Relaxed structures: R-3m KNdTe2(10-14) on F-43m DyNiSb(110)

2 cells of KNdTe2(10-14) on 3 of DyNiSb(110), with [1-210] along [1-10]; the film is strained by −2.6% and −3.2% in the plane and +1.2% along its normal. The learned potential PET-MAD placed the film on the substrate, for up to three pairs of terminations. DFT then relaxed up to 6 Å on each side of the interface, with the rest of the substrate held and the rest of the film rigid, and the same atoms of each slab alone.

The interface (30 Dy, 14 K, 14 Nd, 30 Ni, 30 Sb and 28 Te atoms), relaxed in r2SCAN+rVV10:
146
Lattice="4.4503 0 0 0 18.881 0 0 0 57.6" pbc="T T F"
Sb 2.225 0.064 6.637
Sb 2.225 6.357 6.637
Sb 2.225 12.651 6.637
Dy 2.222 3.194 6.696
Dy 2.222 9.488 6.696
Dy 2.222 15.782 6.696
Ni 4.447 1.507 6.889
Ni 4.447 7.801 6.889
Ni 4.447 14.094 6.889
Sb 4.448 3.159 8.928
Ni 2.225 4.696 8.946
Sb 4.448 9.453 8.928
Ni 2.225 10.99 8.946
Sb 4.448 15.747 8.928
Ni 2.225 17.284 8.946
Dy 0 6.29 8.952
Dy 0 12.584 8.952
Dy 0 18.877 8.952
Sb 2.225 0 11.182
Ni 0 1.573 11.182
Dy 2.225 3.147 11.182
Sb 2.225 6.294 11.182
Ni 0 7.867 11.182
Dy 2.225 9.441 11.182
Sb 2.225 12.587 11.182
Ni 0 14.161 11.182
Dy 2.225 15.734 11.182
Dy 0 0 13.407
Sb 0 3.147 13.407
Ni 2.225 4.72 13.407
Dy 0 6.294 13.407
Sb 0 9.441 13.407
Ni 2.225 11.014 13.407
Dy 0 12.587 13.407
Sb 0 15.734 13.407
Ni 2.225 17.308 13.407
Sb 2.225 0 15.632
Ni 0 1.573 15.632
Dy 2.225 3.147 15.632
Sb 2.225 6.294 15.632
Ni 0 7.867 15.632
Dy 2.225 9.441 15.632
Sb 2.225 12.587 15.632
Ni 0 14.161 15.632
Dy 2.225 15.734 15.632
Dy 0 0 17.857
Sb 0 3.147 17.857
Ni 2.225 4.72 17.857
Dy 0 6.294 17.857
Sb 0 9.441 17.857
Ni 2.225 11.014 17.857
Dy 0 12.587 17.857
Sb 0 15.734 17.857
Ni 2.225 17.308 17.857
Sb 2.225 0 20.083
Ni 0 1.573 20.083
Dy 2.225 3.147 20.083
Sb 2.225 6.294 20.083
Ni 0 7.867 20.083
Dy 2.225 9.441 20.083
Sb 2.225 12.587 20.083
Ni 0 14.161 20.083
Dy 2.225 15.734 20.083
Dy 0 6.273 22.313
Sb 0 9.425 22.282
Ni 2.225 11.013 22.282
Dy 0 12.556 22.273
Sb 0 15.734 22.254
Ni 2.225 17.345 22.294
Dy 0 0.014 22.366
Sb 0 3.133 22.361
Ni 2.225 4.7 22.352
Ni 0 14.104 24.429
Dy 2.225 15.709 24.416
Ni 0 7.859 24.49
Dy 2.225 9.464 24.512
Sb 2.225 12.592 24.495
Sb 2.225 6.315 24.556
Sb 2.225 0.001 24.659
Ni 0 1.494 24.687
Dy 2.225 3.179 24.652
Sb 0 15.701 26.511
Sb 0 9.56 26.666
Ni 2.226 11.049 26.662
Dy 0.001 12.624 26.727
Ni 2.224 17.203 26.684
Ni 2.226 4.833 26.829
Dy 0.001 6.483 26.773
Sb 0 3.214 26.879
Dy 0 18.822 26.938
Te 2.226 6.574 28.981
Te 2.227 12.644 29.054
Te 2.228 17.336 29.283
Nd 0.004 15.068 29.535
Nd 0.002 4.446 29.779
K 0.013 9.719 29.971
Te 2.227 2.497 30.587
K 0.002 0.209 30.878
Te 0.001 14.821 32.854
Te 0.001 5.413 33.027
Nd 2.226 3.278 33.579
Te 0 10.512 33.609
Nd 2.226 12.718 33.635
K 2.226 7.884 33.657
K 2.226 17.317 33.722
Te 0.001 1.016 33.928
Te 2.227 3.44 36.767
Te 2.227 12.881 36.767
Nd 4.45 1.185 36.946
K 4.449 5.901 36.947
Nd 4.45 10.625 36.946
K 4.449 15.342 36.947
Te 2.222 8.365 37.128
Te 2.222 17.806 37.128
Te 0.002 1.319 40.138
Te 0.002 10.76 40.138
K 2.224 3.781 40.319
Nd 2.225 8.505 40.318
K 2.224 13.221 40.319
Nd 2.225 17.945 40.318
Te 4.447 6.245 40.5
Te 4.447 15.685 40.5
Te 2.227 8.639 43.51
Te 2.227 18.08 43.51
K 4.449 1.66 43.691
Nd 4.45 6.384 43.69
K 4.449 11.101 43.691
Nd 4.45 15.825 43.69
Te 2.222 4.124 43.872
Te 2.222 13.565 43.872
Te 4.448 6.388 46.956
Te 4.448 15.829 46.956
Nd 2.224 4.17 47.116
K 2.223 8.864 47.132
Nd 2.224 13.611 47.116
K 2.223 18.304 47.132
Te 4.445 1.911 47.161
Te 4.445 11.352 47.161
Nd 4.449 1.82 50.308
Nd 4.449 11.26 50.308
Te 2.227 4.09 50.378
Te 2.227 13.53 50.378
K 0.002 6.65 50.533
K 0.002 16.091 50.533
Te 2.224 9.168 50.781
Te 2.224 18.609 50.781

The strained slab of R-3m KNdTe2(10-14) alone (14 K, 14 Nd and 28 Te atoms), relaxed in r2SCAN+rVV10:
56
Lattice="4.4503 0 0 0 18.881 0 0 0 34.56" pbc="T T F"
Te 2.218 7.611 6.921
Te 2.218 17.052 6.922
K 4.443 0.742 7.034
K 4.444 10.182 7.034
Te 2.218 3.322 7.322
Te 2.218 12.763 7.321
Nd 4.443 5.551 7.438
Nd 4.443 14.992 7.438
Nd 2.218 3.225 10.518
Te 4.443 5.466 10.498
K 2.218 7.998 10.488
Nd 2.219 12.665 10.518
Te 4.443 14.906 10.498
K 2.218 17.439 10.489
Te 4.443 1.046 10.684
Te 4.444 10.487 10.684
Te 2.221 3.321 13.718
Te 2.221 12.761 13.718
Nd 4.443 1.066 13.898
K 4.443 5.782 13.899
Nd 4.443 10.506 13.898
K 4.443 15.223 13.899
Te 2.216 8.246 14.08
Te 2.216 17.687 14.08
Te 4.446 1.2 17.09
Te 4.446 10.641 17.09
K 2.218 3.662 17.271
Nd 2.218 8.386 17.269
K 2.218 13.102 17.271
Nd 2.218 17.826 17.269
Te 4.441 6.126 17.451
Te 4.441 15.566 17.451
Te 2.221 8.52 20.461
Te 2.221 17.961 20.461
K 4.443 1.541 20.642
Nd 4.443 6.265 20.641
K 4.443 10.981 20.642
Nd 4.443 15.705 20.641
Te 2.216 4.005 20.823
Te 2.216 13.445 20.823
Te 4.441 6.269 23.908
Te 4.441 15.71 23.908
Te 4.439 1.792 24.112
Nd 2.217 4.051 24.067
K 2.216 8.744 24.084
Te 4.439 11.233 24.112
Nd 2.217 13.491 24.067
K 2.216 18.185 24.084
Nd 4.442 1.7 27.26
Te 2.22 3.97 27.329
Nd 4.442 11.141 27.26
Te 2.22 13.411 27.329
K 4.445 6.531 27.484
K 4.445 15.971 27.484
Te 2.217 9.049 27.732
Te 2.217 18.489 27.732
